Relaxed crystal structures

La4Te3S3 (Pmc21), relaxed in r2SCAN+rVV10:
{"group": "Pmc2_1", "cell": {"a": 4.218, "b": 11.521, "c": 12.07}, "sites": [["La", "2a", 0, 0.0663, 0.99], ["La", "2a", 0, 0.2304, 0.3037], ["La", "2b", 0.5, 0.411, 0.0044], ["La", "2b", 0.5, 0.2574, 0.695], ["Te", "2a", 0, 0.6216, 0.0347], ["Te", "2a", 0, 0.9515, 0.2279], ["Te", "2b", 0.5, 0.552, 0.7664], ["S", "2a", 0, 0.298, 0.8804], ["S", "2b", 0.5, 0.884, 0.9516], ["S", "2b", 0.5, 0.1875, 0.1151]]}

Ga3Si4S3 (P-3m1), relaxed in r2SCAN+rVV10:
{"group": "P-3m1", "cell": {"a": 3.716, "c": 35.469}, "sites": [["Si", "2c", 0, 0, 0.0331], ["Si", "2d", "1/3", "2/3", 0.0567], ["Si", "2d", "1/3", "2/3", 0.123], ["Si", "2d", "2/3", "1/3", 0.1465], ["Ga", "2d", "2/3", "1/3", 0.2139], ["S", "2c", 0, 0, 0.242], ["S", "2d", "2/3", "1/3", 0.3309], ["Ga", "2c", 0, 0, 0.3592], ["Ga", "2c", 0, 0, 0.4281], ["S", "2d", "2/3", "1/3", 0.4564]]}

Ga3Si4S3 (P-3m1), relaxed in optB86b-vdW:
{"group": "P-3m1", "cell": {"a": 3.738, "c": 35.482}, "sites": [["Si", "2c", 0, 0, 0.0332], ["Si", "2d", "1/3", "2/3", 0.0568], ["Si", "2d", "1/3", "2/3", 0.1233], ["Si", "2d", "2/3", "1/3", 0.1468], ["Ga", "2d", "2/3", "1/3", 0.2146], ["S", "2c", 0, 0, 0.2434], ["S", "2d", "2/3", "1/3", 0.3306], ["Ga", "2c", 0, 0, 0.3596], ["Ga", "2c", 0, 0, 0.4289], ["S", "2d", "2/3", "1/3", 0.4578]]}

In3Si4S3 (P-3m1), relaxed in r2SCAN+rVV10:
{"group": "P-3m1", "cell": {"a": 3.857, "c": 37}, "sites": [["Si", "2c", 0, 0, 0.0318], ["Si", "2d", "1/3", "2/3", 0.0529], ["Si", "2d", "1/3", "2/3", 0.1165], ["Si", "2d", "2/3", "1/3", 0.1374], ["In", "2d", "2/3", "1/3", 0.2074], ["S", "2c", 0, 0, 0.2389], ["S", "2d", "2/3", "1/3", 0.3207], ["In", "2c", 0, 0, 0.3525], ["In", "2c", 0, 0, 0.4279], ["S", "2d", "2/3", "1/3", 0.4597]]}

Ga3Si4S3 (P3m1), relaxed in r2SCAN+rVV10:
{"group": "P3m1", "cell": {"a": 3.714, "c": 35.459}, "sites": [["Si", "1a", 0, 0, 0.0333], ["Si", "1b", "1/3", "2/3", 0.057], ["Si", "1b", "1/3", "2/3", 0.1232], ["Si", "1c", "2/3", "1/3", 0.1467], ["Ga", "1c", "2/3", "1/3", 0.2141], ["S", "1a", 0, 0, 0.2423], ["S", "1c", "2/3", "1/3", 0.3312], ["Ga", "1a", 0, 0, 0.3596], ["Ga", "1a", 0, 0, 0.4284], ["S", "1c", "2/3", "1/3", 0.4568], ["S", "1b", "1/3", "2/3", 0.5441], ["Ga", "1a", 0, 0, 0.5724], ["Ga", "1a", 0, 0, 0.6413], ["S", "1b", "1/3", "2/3", 0.6696], ["S", "1a", 0, 0, 0.7577], ["Ga", "1c", "2/3", "1/3", 0.7859], ["Si", "1c", "2/3", "1/3", 0.8533], ["Si", "1b", "1/3", "2/3", 0.8769], ["Si", "1b", "1/3", "2/3", 0.943], ["Si", "1a", 0, 0, 0.9667]]}
